Relaxed structures from a DFT study of gaseous GaCl2; name: gallium dichloride

They can include metastable forms and fragments. An ion may have rearranged or come apart. Learned potentials proposed many of the starting structures.

The neutral form of GaCl2 (2 Cl and 1 Ga atoms, doublet), relaxed in ωB97X-D3(BJ):
3
pbc="F F F"
Ga 0.31 0.622 0.258
Cl -1.702 0.078 0.794
Cl 1.392 -0.7 -1.052

The cation of GaCl2 (2 Cl and 1 Ga atoms, charge +1, singlet), relaxed in ωB97X-D3(BJ):
3
pbc="F F F"
Ga -0.002 -0.003 -0.001
Cl -1.687 0.418 1.028
Cl 1.688 -0.415 -1.027

The anion of GaCl2 (2 Cl and 1 Ga atoms, charge -1, singlet), relaxed in ωB97X-D3(BJ):
3
pbc="F F F"
Ga 0.65 -0.796 -0.038
Cl -1.368 -0.397 -1.198
Cl 0.718 1.193 1.236
